Relaxed point defects in SnMgIn14O24 (P-1)

Each is one defect in a periodic cell, named by the atoms that it adds and removes. Nearby atoms may have rearranged, and its site needn't be the most stable one. Unless it was free, the lattice is the bulk crystal's, which may come from another functional.

Mg in place of one O atom (In28Mg3O47Sn2, charge +2), loosely relaxed in r2SCAN:
80
Lattice="5.8296 -4.1115 7.163 5.8361 8.2593 0.0152 -5.8217 4.1334 7.1692" pbc="T T T"
O 1.917 2.874 1.678
In 7.036 6.951 1.798
O 3.863 4.903 1.888
In 1.676 5.071 2.012
O 4.941 7.504 1.985
O 2.001 0.072 3.266
O -0.632 1.838 3.274
Sn 1.464 2.031 3.48
O 6.558 5.885 3.634
In 4.397 6.166 3.578
O 2.223 6.489 3.567
In 4.207 0.154 3.816
O 3.511 2.286 3.842
O 0.838 3.997 4.007
O 6.732 3.412 5.216
O 3.836 4.9 5.215
In 7.117 7.315 5.167
In -1.358 1.207 5.329
O -1.904 3.414 5.274
O 4.935 7.467 5.296
O 5.425 0.929 5.429
In 7.503 1.385 5.404
In 1.749 5.515 5.442
O 3.35 -0.969 5.499
O 0.931 1.501 5.46
O 0.432 7.299 5.544
O 2.448 9.213 5.475
In -4.197 2.984 5.648
In 4.636 2.982 5.613
Mg 0.056 3.385 5.704
O 9.379 4.283 6.827
O -1.98 6.186 6.946
O 6.807 6.214 6.923
In 4.639 5.99 6.963
In 4.453 -0.008 7.135
O 3.424 1.871 7.117
O 0.4 10.168 7.135
O 5.411 -1.908 7.21
Mg 7.303 4.131 7.157
In 1.441 8.289 7.199
O 2.537 6.389 7.274
O 7.796 2.078 7.424
O -0.773 2.271 7.362
In 9.965 2.273 7.397
O -3.687 4.023 7.515
O 5.228 3.986 7.491
Mg -1.762 4.185 7.457
In 1.423 1.992 7.562
In 1.284 5.328 8.724
In 9.955 5.287 8.675
O 3.323 -0.903 8.804
O 5.435 0.992 8.833
O 2.553 9.316 8.788
In 4.247 2.864 8.947
In -1.614 6.96 8.941
O 4.858 6.97 8.865
O 0.469 7.372 8.906
In 7.09 6.865 8.952
O 0.942 0.718 9.128
O 2.055 3.384 9.073
O -0.824 4.884 9.093
O 7.869 4.856 9.127
In -1.231 0.938 9.156
In 4.453 -0.114 10.418
O 4.93 4.231 10.436
O 2.345 5.975 10.462
In 1.694 8.145 10.538
O -0.695 2.399 10.675
O 3.605 1.788 10.784
In 1.457 2.126 10.781
Sn 4.389 6.218 10.763
In 7.082 4.272 10.974
O 6.44 6.436 11.056
O 3.844 8.202 11.062
In 4.18 3.24 12.346
O 0.88 0.786 12.359
In -1.269 1.299 12.542
O 1.991 3.405 12.456
O 3.921 5.461 12.642
In 1.657 1.956 14.076

Mg in place of one O atom (In28Mg3O47Sn2, charge +4), loosely relaxed in r2SCAN:
80
Lattice="5.8296 -4.1115 7.163 5.8361 8.2593 0.0152 -5.8217 4.1334 7.1692" pbc="T T T"
O 1.97 2.86 1.712
In 6.93 7.029 1.753
O 3.92 4.914 1.867
In 1.725 5.061 1.967
O 4.922 7.542 1.966
O 2.188 0.062 3.148
O -0.514 1.853 3.266
O 2.262 6.523 3.467
Sn 1.525 2.068 3.574
O 6.575 5.945 3.597
In 4.416 6.216 3.573
O 3.596 2.316 3.86
In 4.289 0.272 3.989
O 0.91 4.022 4.135
O -2.054 3.398 5.112
O 6.762 3.445 5.206
O 3.838 4.91 5.179
In 7.142 7.33 5.161
In -1.234 1.37 5.341
In 1.783 5.536 5.272
O 4.908 7.518 5.304
In 4.57 -2.805 5.373
O 1.035 1.273 5.45
In 7.542 1.41 5.421
O 3.4 -0.96 5.524
O 5.476 0.976 5.537
O 0.453 7.233 5.506
O 2.514 9.176 5.493
In -4.157 2.973 5.604
In 4.683 3.023 5.647
Mg -1.556 4.376 6.727
O 9.414 4.307 6.816
O -1.952 6.289 6.849
In 4.64 5.985 6.904
O 6.817 6.214 6.9
O 3.39 1.902 7.101
O 0.442 10.198 7.119
O 5.461 -1.887 7.209
In 4.452 0.01 7.201
Mg 7.335 4.15 7.159
O 2.401 6.175 7.208
In 1.479 8.279 7.161
In 1.336 2.028 7.417
O 7.83 2.1 7.409
O -0.81 2.346 7.395
In 9.978 2.297 7.379
O -3.41 3.965 7.516
O 5.239 4.004 7.488
In 4.158 -2.922 8.659
Mg -2.021 3.159 8.84
In 1.277 5.362 8.849
O 4.846 6.865 8.837
O 2.684 9.475 8.784
O 3.385 -0.885 8.852
O 5.481 1.015 8.852
In 4.23 2.864 8.911
O 1.968 3.404 8.947
In 7.163 6.846 8.912
In -1.596 6.968 8.902
O 0.53 7.406 8.904
O 0.963 0.705 9.047
O -0.859 4.857 8.958
O 7.915 4.866 9.106
In 4.693 8.941 9.164
O 4.964 4.225 10.408
In 4.59 -0.095 10.462
O -0.81 2.47 10.485
O 2.375 6.005 10.499
In 1.732 8.215 10.558
O 3.589 1.809 10.723
In 1.443 2.122 10.711
Sn 4.425 6.182 10.776
In 7.141 4.292 10.957
O 6.467 6.442 11.024
O 3.899 8.185 11.054
In 4.174 3.287 12.247
O 0.879 0.809 12.349
O 1.962 3.417 12.377
O 3.96 5.45 12.644
In 1.691 1.975 14.068

Mg in place of one O atom (In28Mg3O47Sn2, charge +3, atomic moments summing to 0.6 μB), loosely relaxed in r2SCAN:
80
Lattice="5.8296 -4.1115 7.163 5.8361 8.2593 0.0152 -5.8217 4.1334 7.1692" pbc="T T T"
O 1.977 2.841 1.688
In 6.912 7.024 1.757
O 3.909 4.912 1.879
In 1.716 5.059 1.993
O 4.9 7.53 1.974
O 2.182 0.05 3.144
O -0.519 1.835 3.247
O 2.236 6.5 3.53
Sn 1.522 2.061 3.554
O 6.558 5.937 3.604
In 4.385 6.207 3.594
In 1.315 8.394 3.808
O 3.592 2.318 3.856
In 4.301 0.279 3.983
O 0.924 4.022 4.014
O -2.033 3.399 5.115
O 6.759 3.441 5.209
O 3.811 4.903 5.2
In 7.139 7.337 5.162
In -1.229 1.37 5.332
O 4.918 7.52 5.299
O 1.031 1.285 5.439
In 7.54 1.409 5.417
In 1.71 5.47 5.352
O 3.401 -0.959 5.513
O 5.476 0.978 5.538
O 0.447 7.267 5.525
O 2.523 9.193 5.49
In -4.137 2.98 5.599
In 4.67 3.027 5.653
Mg -1.466 4.377 6.733
O 9.41 4.3 6.812
In 4.645 5.993 6.902
O 6.826 6.212 6.899
O -1.946 6.284 6.857
O 3.386 1.908 7.096
O 0.436 10.212 7.114
O 5.458 -1.892 7.198
In 4.441 0.014 7.194
Mg 7.327 4.146 7.166
O 2.472 6.29 7.223
In 1.486 8.298 7.164
In 1.33 2.115 7.392
O 7.824 2.091 7.418
O -0.846 2.301 7.413
In 9.969 2.285 7.389
O -3.409 3.965 7.51
O 5.241 4.008 7.492
In 9.988 5.33 8.669
O 3.385 -0.891 8.847
O 5.471 1.02 8.829
Mg -2.043 3.158 8.846
In 1.295 5.368 8.782
O 4.875 6.859 8.843
O 2.67 9.478 8.803
In 4.231 2.863 8.912
In 7.163 6.853 8.918
In -1.596 6.968 8.901
O 0.519 7.408 8.903
O 0.978 0.724 9.017
O 1.997 3.407 8.992
O -0.863 4.849 8.996
O 7.911 4.862 9.113
In 4.704 8.936 9.147
O 4.964 4.225 10.409
In 4.599 -0.101 10.453
O -0.806 2.458 10.488
O 2.37 6.005 10.48
In 1.72 8.205 10.555
O 3.607 1.799 10.737
In 1.458 2.105 10.704
Sn 4.425 6.183 10.771
O 6.467 6.444 11.032
O 3.895 8.187 11.047
O 0.881 0.807 12.345
In 4.182 3.282 12.254
O 1.968 3.414 12.375
In -1.252 1.322 12.536
O 3.951 5.457 12.642
In 1.701 1.964 14.059

Mg in place of one Sn atom (In28Mg3O48Sn, charge -2), loosely relaxed in r2SCAN:
80
Lattice="5.8296 -4.1115 7.163 5.8361 8.2593 0.0152 -5.8217 4.1334 7.1692" pbc="T T T"
O 1.951 2.838 1.667
In 4.133 2.755 1.817
In 7.118 7.001 1.819
O 3.9 4.899 1.896
In 1.68 4.959 2.036
O 4.975 7.502 1.97
O 2.022 0.053 3.269
O -0.647 1.839 3.295
In -1.196 3.962 3.363
O 2.233 6.521 3.523
Mg 1.463 2.069 3.588
In 4.38 6.198 3.593
O 6.527 5.875 3.664
In 4.119 0.174 3.808
In 1.298 8.4 3.822
O 3.568 2.298 3.877
O 0.902 4.082 3.902
In 1.244 -0.823 5.135
O -2.034 3.422 5.231
O 6.726 3.387 5.235
O 3.784 4.894 5.216
O 4.86 7.498 5.29
In 4.562 -2.811 5.405
In -1.209 1.382 5.354
In 7.484 1.354 5.43
In 1.642 5.395 5.367
O 3.335 -0.996 5.54
O 5.415 0.895 5.473
O 0.974 1.3 5.501
O 0.439 7.278 5.514
O 2.502 9.188 5.476
In 4.59 2.962 5.607
In -4.114 2.98 5.651
O 0.638 4.276 6.846
O 9.388 4.286 6.862
In 4.606 6.019 6.918
O -1.926 6.198 6.91
O 6.78 6.228 6.901
In -4.126 6.025 6.977
O 3.337 1.92 7.115
O 0.433 10.175 7.134
O 5.416 -1.895 7.218
In 4.376 0.012 7.167
Mg -1.449 4.136 7.17
Mg 7.295 4.142 7.175
O 2.506 6.354 7.222
In 1.468 8.264 7.178
O -0.972 2.071 7.43
O 7.81 2.057 7.448
In 1.228 2.244 7.363
In 9.984 2.265 7.431
O -3.536 3.994 7.494
O 5.202 3.997 7.487
In 1.215 5.291 8.69
In 9.999 5.323 8.742
O 5.418 1.02 8.794
O 2.499 9.252 8.842
O 3.338 -0.869 8.861
In 4.191 2.836 8.929
In 7.106 6.93 8.919
O 4.846 6.96 8.869
O 0.436 7.342 8.88
O 0.939 0.777 9.058
O 2.055 3.381 9.12
O -0.864 4.848 9.11
O 7.863 4.897 9.115
In -1.249 0.938 9.175
O 4.934 4.229 10.424
O 2.332 5.971 10.462
In 1.64 8.13 10.534
O -0.704 2.393 10.715
O 3.635 1.765 10.788
In 1.465 2.08 10.751
Sn 4.384 6.208 10.759
O 6.437 6.447 11.055
O 3.834 8.188 11.094
In 4.181 3.22 12.328
O 0.877 0.778 12.383
O 1.993 3.382 12.445
O 3.922 5.457 12.649

Mg in place of one Sn atom (In28Mg3O48Sn, charge -1, atomic moments summing to 0.9 μB), relaxed in r2SCAN:
80
Lattice="5.8296 -4.1115 7.163 5.8361 8.2593 0.0152 -5.8217 4.1334 7.1692" pbc="T T T"
O 1.947 2.843 1.674
In 4.142 2.767 1.805
In 7.118 6.993 1.816
O 3.895 4.903 1.895
In 1.676 4.973 2.032
O 4.979 7.506 1.974
O 2.026 0.057 3.266
O -0.649 1.841 3.305
In -1.208 3.972 3.366
O 2.229 6.516 3.527
Mg 1.462 2.069 3.586
In 4.38 6.198 3.593
O 6.531 5.88 3.66
In 4.132 0.164 3.805
In 1.293 8.399 3.821
O 3.572 2.296 3.865
O 0.898 4.079 3.905
In 1.247 -0.837 5.14
O -2.039 3.417 5.234
O 6.726 3.39 5.233
O 3.781 4.89 5.212
O 4.865 7.494 5.291
In 4.564 -2.819 5.402
In -1.218 1.37 5.366
In 7.485 1.356 5.424
In 1.642 5.402 5.37
O 3.338 -0.997 5.536
O 5.409 0.897 5.469
O 0.976 1.295 5.497
O 0.437 7.276 5.516
O 2.502 9.185 5.478
In -4.125 2.973 5.648
In 4.598 2.965 5.608
O 0.633 4.277 6.844
O 9.39 4.287 6.863
In 4.606 6.017 6.922
O -1.932 6.2 6.914
O 6.783 6.224 6.904
In -4.128 6.031 6.97
O 3.335 1.921 7.11
O 0.434 10.179 7.137
O 5.418 -1.895 7.223
In 4.376 0.013 7.167
Mg -1.449 4.135 7.17
Mg 7.295 4.142 7.175
O 2.504 6.351 7.218
In 1.469 8.265 7.178
O -0.966 2.07 7.426
O 7.807 2.06 7.446
In 1.23 2.239 7.369
In 9.984 2.268 7.427
O -3.53 3.993 7.496
O 5.2 3.997 7.486
In 1.227 5.297 8.693
In 9.991 5.32 8.741
O 5.416 1.021 8.798
O 2.502 9.253 8.839
O 3.345 -0.872 8.865
In 4.19 2.842 8.932
In 7.106 6.929 8.925
O 4.846 6.958 8.867
O 0.436 7.345 8.878
O 0.942 0.776 9.058
O 2.052 3.381 9.114
O -0.86 4.854 9.107
O 7.864 4.894 9.116
In -1.246 0.93 9.174
O 4.933 4.228 10.426
O 2.332 5.972 10.462
In 1.645 8.13 10.534
O -0.703 2.393 10.713
O 3.634 1.766 10.79
In 1.466 2.08 10.751
Sn 4.385 6.208 10.759
O 6.437 6.446 11.056
O 3.835 8.189 11.092
In 4.178 3.228 12.329
O 0.88 0.778 12.389
O 1.99 3.382 12.446
O 3.922 5.459 12.651

Mg in place of one In atom (In27Mg3O48Sn2, charge -1), relaxed in r2SCAN:
80
Lattice="5.8296 -4.1115 7.163 5.8361 8.2593 0.0152 -5.8217 4.1334 7.1692" pbc="T T T"
O 1.943 2.812 1.704
O 3.866 4.891 1.892
In 1.648 5.028 1.993
O 4.965 7.522 1.964
O 2.017 0.089 3.254
O -0.587 1.828 3.278
O 2.215 6.488 3.544
Sn 1.463 2.065 3.584
O 6.544 5.902 3.64
In 4.38 6.196 3.592
In 4.2 0.152 3.875
O 3.513 2.303 3.89
O 0.909 4.042 3.914
O -2.025 3.39 5.194
O 6.707 3.402 5.225
O 3.796 4.87 5.219
In 7.113 7.361 5.189
O 4.896 7.501 5.292
In 4.558 -2.766 5.411
In -1.257 1.358 5.392
In 7.454 1.354 5.419
In 1.662 5.413 5.401
O 5.396 0.905 5.514
O 0.982 1.319 5.464
O 0.43 7.262 5.523
O 2.489 9.17 5.471
O 3.338 -0.954 5.551
In -4.128 2.974 5.633
In 4.599 2.926 5.688
O 0.643 4.273 6.848
O 9.385 4.29 6.833
In -4.163 6.023 6.935
In 4.613 6 6.939
O -1.964 6.206 6.92
O 6.777 6.199 6.922
O 3.33 1.861 7.127
O 0.422 10.168 7.124
O 5.424 -1.843 7.205
Mg 4.374 0.011 7.166
Mg -1.449 4.133 7.169
Mg 7.295 4.14 7.173
O 2.516 6.358 7.229
In 1.469 8.263 7.177
O -0.933 2.059 7.418
O 7.813 2.081 7.426
In 1.266 2.243 7.402
In 9.977 2.278 7.408
O -3.541 3.992 7.49
O 5.206 3.989 7.514
In 4.154 -2.905 8.644
In 1.232 5.291 8.704
O 3.358 -0.882 8.816
O 5.416 0.975 8.782
O 2.509 9.262 8.83
In 4.196 2.787 8.92
In -1.641 6.908 8.944
In 7.136 6.927 8.929
O 4.859 6.956 8.871
O 0.45 7.353 8.883
In 1.277 11.111 8.953
O 0.947 0.773 9.063
O 2.063 3.388 9.134
O -0.872 4.876 9.143
O 7.883 4.878 9.123
In -1.237 0.919 9.174
O 4.928 4.215 10.425
In 4.554 -0.133 10.457
O 2.329 5.982 10.464
In 1.662 8.138 10.543
O -0.697 2.389 10.698
O 3.629 1.765 10.802
In 1.466 2.078 10.751
Sn 4.384 6.206 10.758
In 7.108 4.275 10.974
O 6.44 6.431 11.052
O 3.843 8.196 11.091
In 4.169 3.234 12.327
O 0.87 0.765 12.366
O 1.986 3.383 12.439
O 3.91 5.456 12.645

Sn in place of one O atom (In28Mg2O47Sn3, charge +2), loosely relaxed in r2SCAN:
80
Lattice="5.8296 -4.1115 7.163 5.8361 8.2593 0.0152 -5.8217 4.1334 7.1692" pbc="T T T"
O 2.017 2.83 1.558
O 4.954 7.47 1.933
In 1.595 5.022 2.013
O 3.821 4.63 2.376
O 2.062 0.086 3.279
O -0.616 1.784 3.289
O 2.171 6.525 3.523
Sn 1.358 2.051 3.583
In 4.317 6.401 3.631
O 6.479 5.894 3.678
In 4.217 0.042 3.798
O 0.721 4.173 3.856
Sn 3.72 3.333 4.001
O -2.069 3.351 5.195
O 3.598 4.924 5.25
In 7.082 7.345 5.197
O 5.492 0.77 5.448
In -1.296 1.342 5.44
O 7.029 3.375 5.386
In 1.481 5.488 5.413
O 4.848 7.483 5.36
O 3.343 -1.006 5.497
O 0.915 1.249 5.505
O 0.392 7.331 5.538
O 2.473 9.159 5.46
In 1.683 11.207 5.644
In 5.122 2.766 6.091
O -1.954 6.031 6.669
O 9.419 4.32 6.846
O 0.58 4.273 6.863
O 6.786 6.213 6.93
In 4.588 6.013 6.969
O 3.347 1.925 7.073
Mg -1.498 4.044 7.111
O 0.422 10.145 7.14
O 5.414 -1.915 7.215
In 4.339 -0.046 7.164
Mg 7.434 4.235 7.24
O 2.494 6.345 7.235
In 1.522 8.274 7.177
In 10.046 2.36 7.293
O -0.981 2.068 7.437
In 1.223 2.256 7.381
O 7.977 1.949 7.472
O -3.574 3.969 7.495
O 5.301 4.071 7.655
In -1.574 6.886 8.465
O 5.389 1.079 8.679
In 1.226 5.299 8.698
In 9.998 5.315 8.698
O 0.432 7.365 8.82
O 3.355 -0.902 8.873
In 7.104 6.928 8.939
O 4.846 6.97 8.857
O 2.483 9.251 8.873
O 0.956 0.768 9.007
In 4.123 2.859 8.958
In 1.292 11.083 8.975
O 2.019 3.388 9.11
O 7.921 4.901 9.135
O -0.952 4.961 9.158
In 4.581 9.153 9.165
O 4.912 4.237 10.4
O 2.312 5.989 10.444
In 4.484 -0.114 10.506
In 1.629 8.133 10.569
O 3.589 1.759 10.736
In 1.448 2.038 10.714
O -0.689 2.344 10.665
Sn 4.381 6.224 10.723
In 7.085 4.306 10.965
O 6.43 6.438 11.031
O 3.829 8.184 11.076
In 4.174 3.221 12.215
O 0.853 0.738 12.338
O 2.011 3.334 12.402
In -1.251 1.295 12.531
In 1.788 5.41 12.547
O 3.969 5.442 12.608
In 1.656 1.853 14.032

Sn in place of one O atom (In28Mg2O47Sn3, charge +4), loosely relaxed in r2SCAN:
80
Lattice="5.8296 -4.1115 7.163 5.8361 8.2593 0.0152 -5.8217 4.1334 7.1692" pbc="T T T"
O 1.996 2.821 1.67
In 6.883 7.019 1.767
O 3.903 4.912 1.882
In 1.711 5.052 1.99
O 4.878 7.532 1.99
O 2.17 0.045 3.137
O -0.543 1.843 3.264
Sn 1.518 2.05 3.535
O 2.224 6.514 3.521
O 6.539 5.929 3.607
In 4.368 6.198 3.603
O 3.591 2.291 3.854
In 4.277 0.244 3.982
O 0.953 4.02 3.958
O 6.747 3.438 5.212
O -1.98 3.45 5.168
O 3.775 4.889 5.208
In 7.13 7.316 5.162
In -1.228 1.328 5.319
In 1.693 5.492 5.326
O 4.907 7.498 5.305
In 4.564 -2.813 5.378
O 1.023 1.284 5.435
In 7.529 1.406 5.43
O 3.385 -0.97 5.523
O 5.469 0.963 5.522
O 0.436 7.307 5.522
O 2.531 9.229 5.491
In -4.148 2.992 5.632
In 4.668 3.019 5.645
Sn -0.887 4.476 6.626
O 9.397 4.301 6.818
O -1.939 6.263 6.846
In -4.137 6.039 6.901
In 4.625 5.988 6.914
O 6.806 6.214 6.908
O 3.393 1.895 7.092
O 0.42 10.201 7.126
O 5.453 -1.902 7.21
In 4.451 0.001 7.186
Mg 7.315 4.147 7.167
O 2.447 6.278 7.215
In 1.489 8.306 7.169
In 1.354 2.013 7.416
O 7.814 2.092 7.424
O -0.829 2.274 7.41
In 9.956 2.293 7.393
O -3.447 3.971 7.501
O 5.228 4.007 7.486
In 9.971 5.328 8.669
O 5.467 1.023 8.814
Mg -2.098 3.181 8.774
In 1.335 5.378 8.816
O 2.662 9.49 8.796
O 3.373 -0.887 8.85
In 4.233 2.863 8.908
In 7.146 6.848 8.923
O 4.854 6.877 8.854
In -1.598 6.978 8.943
O 0.517 7.394 8.906
O 1.977 3.399 8.954
O -0.861 4.85 8.964
O 0.963 0.711 9.053
O 7.898 4.866 9.115
In 4.681 8.957 9.186
In 4.604 -0.098 10.421
O 4.953 4.241 10.399
O -0.807 2.471 10.484
O 2.374 6.006 10.505
In 1.712 8.21 10.564
O 3.607 1.801 10.735
In 1.448 2.125 10.712
Sn 4.426 6.198 10.786
In 7.138 4.299 10.972
O 6.468 6.454 11.046
O 3.879 8.193 11.063
In 4.17 3.321 12.231
O 0.875 0.808 12.334
O 1.979 3.405 12.399
O 3.943 5.465 12.649

Sn in place of one O atom (In28Mg2O47Sn3, charge +6), loosely relaxed in r2SCAN:
80
Lattice="5.8296 -4.1115 7.163 5.8361 8.2593 0.0152 -5.8217 4.1334 7.1692" pbc="T T T"
O 1.983 2.864 1.72
In 6.848 6.949 1.734
O 3.909 4.935 1.798
In 1.736 5.088 1.804
O 4.879 7.565 1.986
O 2.216 -0.08 3.058
O -0.436 2.037 3.254
Sn 1.584 1.816 3.441
O 2.11 6.356 3.482
O 6.514 5.893 3.572
In 4.351 6.169 3.561
O 3.574 2.256 3.828
In 4.385 0.241 3.982
O -1.967 3.447 5.125
O 6.731 3.435 5.149
In 7.146 7.254 5.141
O 3.76 4.876 5.174
O 4.923 7.488 5.237
In -1.203 1.314 5.302
O 1.05 1.268 5.365
In 1.783 5.652 5.428
O 2.548 9.239 5.422
O 3.401 -0.959 5.474
O 5.495 0.975 5.539
O 0.455 7.351 5.52
In -4.177 2.982 5.551
In 4.673 3.017 5.644
O 0.691 4.29 6.531
Sn -1.312 4.324 6.833
O 9.412 4.318 6.772
O -1.929 6.258 6.828
In 4.67 5.983 6.881
O 6.83 6.179 6.874
O 3.399 1.9 7.093
Mg 7.325 4.15 7.109
O 0.437 10.245 7.073
O 5.457 -1.884 7.186
In 4.426 0.011 7.158
O 2.574 6.439 7.236
In 1.525 8.355 7.152
O 7.827 2.133 7.315
In 1.331 2.197 7.329
In 9.97 2.328 7.31
O -0.928 2.25 7.407
O -3.343 3.964 7.462
O 5.246 4 7.465
In 9.976 5.331 8.615
In 1.356 5.36 8.678
O 3.351 -0.92 8.787
O 4.903 6.852 8.817
O 0.514 7.367 8.842
O 2.652 9.474 8.806
O 5.496 0.963 8.892
In 4.226 2.882 8.891
O -0.913 4.807 8.926
In 7.136 6.847 8.879
In -1.566 6.995 8.927
O 0.984 0.75 8.953
Mg -2.166 3.051 8.97
O 2.021 3.415 8.992
O 7.926 4.842 9.093
In 4.719 8.913 9.122
In 4.415 -0.084 10.362
O 4.973 4.224 10.377
O 2.378 6 10.424
O -0.804 2.449 10.474
In 1.723 8.178 10.511
O 3.597 1.81 10.728
In 1.445 2.129 10.657
Sn 4.427 6.186 10.731
In 7.131 4.278 10.921
O 6.474 6.447 10.989
O 3.9 8.182 11.01
In 4.192 3.321 12.21
O 0.901 0.816 12.316
O 1.993 3.413 12.373
In -1.25 1.315 12.489
In 1.728 5.552 12.498
O 3.96 5.463 12.601
In 1.671 1.993 14.009

Sn in place of one O atom (In28Mg2O47Sn3, charge +3, atomic moments summing to 0.8 μB), loosely relaxed in r2SCAN:
80
Lattice="5.8296 -4.1115 7.163 5.8361 8.2593 0.0152 -5.8217 4.1334 7.1692" pbc="T T T"
O 2.052 2.79 1.644
O 4.96 7.493 1.93
In 1.599 5.049 1.999
O 3.855 4.706 2.213
O 2.071 0.103 3.265
O -0.671 1.783 3.279
Sn 1.298 1.997 3.533
In 4.361 6.43 3.63
O 2.213 6.473 3.587
O 6.501 5.917 3.663
In 4.216 0.045 3.771
Sn 3.741 3.356 3.779
O 0.845 4.064 3.862
O -2.062 3.346 5.189
O 3.764 4.768 5.224
In 7.103 7.345 5.211
O 6.873 3.408 5.348
O 5.393 0.911 5.408
In -1.296 1.344 5.438
In 1.529 5.452 5.43
O 4.872 7.487 5.368
O 3.355 -0.992 5.494
O 0.95 1.281 5.47
O 2.476 9.147 5.456
O 0.381 7.282 5.555
In 1.677 11.204 5.646
In 4.975 2.88 6.094
O -1.992 6.007 6.638
O 9.398 4.312 6.842
O 0.59 4.271 6.865
In -4.186 5.958 6.892
O 6.798 6.217 6.948
In 4.627 6.045 7.002
O 3.351 1.941 7.113
Mg -1.495 4.025 7.106
O 0.411 10.131 7.139
O 5.42 -1.888 7.226
In 4.34 -0.023 7.16
Mg 7.402 4.218 7.246
O 2.538 6.31 7.186
In 1.545 8.265 7.16
In 10.024 2.341 7.326
O -0.964 2.051 7.426
In 1.222 2.25 7.394
O 7.908 2.013 7.464
O -3.567 3.961 7.491
O 5.29 4.083 7.699
In -1.481 6.864 8.363
In 1.261 5.28 8.708
In 9.963 5.32 8.678
O 5.381 1.035 8.766
O 0.48 7.35 8.801
O 3.345 -0.896 8.859
O 4.845 6.977 8.89
O 2.497 9.247 8.855
O 0.956 0.768 9.022
In 4.126 2.854 9.002
In 7.105 6.925 8.972
In 1.292 11.072 8.951
O 2.027 3.378 9.129
O -0.928 4.948 9.13
O 7.902 4.879 9.156
In 4.589 9.156 9.175
O 4.91 4.236 10.439
In 4.496 -0.122 10.505
O 2.307 5.997 10.463
In 1.645 8.149 10.562
In 1.443 2.038 10.734
O -0.692 2.348 10.671
O 3.588 1.757 10.77
Sn 4.376 6.23 10.759
In 7.082 4.281 10.988
O 6.424 6.428 11.052
O 3.815 8.191 11.094
In 4.144 3.252 12.224
O 0.845 0.741 12.354
O 1.96 3.366 12.435
In -1.256 1.298 12.542
O 3.922 5.447 12.636
In 1.719 5.451 12.555

Sn in place of one O atom (In28Mg2O47Sn3, charge +5, atomic moments summing to 0.7 μB), loosely relaxed in r2SCAN:
80
Lattice="5.8296 -4.1115 7.163 5.8361 8.2593 0.0152 -5.8217 4.1334 7.1692" pbc="T T T"
O 1.999 2.862 1.679
In 6.85 6.979 1.739
O 3.922 4.932 1.8
In 1.74 5.071 1.827
O 4.873 7.557 1.977
O 2.205 -0.027 3.065
O -0.481 1.987 3.249
Sn 1.579 1.907 3.478
O 2.135 6.381 3.475
O 6.525 5.905 3.572
In 4.359 6.171 3.56
O 3.619 2.268 3.821
In 4.377 0.251 3.982
O -1.977 3.441 5.128
In 7.142 7.277 5.138
O 6.746 3.434 5.154
O 3.774 4.874 5.169
O 4.915 7.482 5.239
In -1.212 1.306 5.302
O 1.031 1.256 5.396
In 1.771 5.603 5.394
O 2.539 9.236 5.424
O 3.398 -0.956 5.474
O 5.501 0.968 5.543
O 0.457 7.332 5.509
In -4.177 2.981 5.554
In 4.681 3.016 5.639
O 0.698 4.283 6.571
Sn -1.314 4.318 6.831
O 9.41 4.314 6.773
O -1.921 6.253 6.818
In 4.665 5.984 6.875
O 6.83 6.183 6.869
O 3.397 1.903 7.085
Mg 7.327 4.149 7.113
In 1.521 8.343 7.144
O 0.44 10.244 7.079
O 5.448 -1.885 7.182
In 4.421 0.012 7.159
O 2.564 6.422 7.212
O 7.828 2.125 7.328
In 1.327 2.195 7.334
In 9.97 2.321 7.316
O -0.943 2.244 7.417
O -3.35 3.967 7.462
O 5.248 4.001 7.463
In 9.974 5.333 8.623
In 1.357 5.354 8.67
O 3.35 -0.908 8.795
O 4.897 6.856 8.814
O 0.521 7.366 8.84
O 2.645 9.481 8.809
O 5.493 0.972 8.872
In 4.229 2.873 8.887
O -0.912 4.804 8.925
In 7.138 6.853 8.875
In -1.563 6.99 8.919
O 0.977 0.749 8.96
Mg -2.173 3.067 8.977
O 2.029 3.41 9
O 7.917 4.849 9.087
In 4.71 8.92 9.118
In 4.46 -0.096 10.367
O 4.973 4.224 10.372
O 2.377 5.998 10.422
O -0.808 2.452 10.478
In 1.72 8.182 10.509
O 3.605 1.796 10.726
In 1.45 2.122 10.659
Sn 4.424 6.184 10.729
In 7.136 4.277 10.921
O 6.47 6.447 10.988
O 3.899 8.181 11.01
In 4.197 3.311 12.203
O 0.896 0.814 12.318
O 1.997 3.41 12.366
In -1.255 1.319 12.492
In 1.731 5.548 12.506
O 3.962 5.459 12.6
In 1.67 1.995 14.012
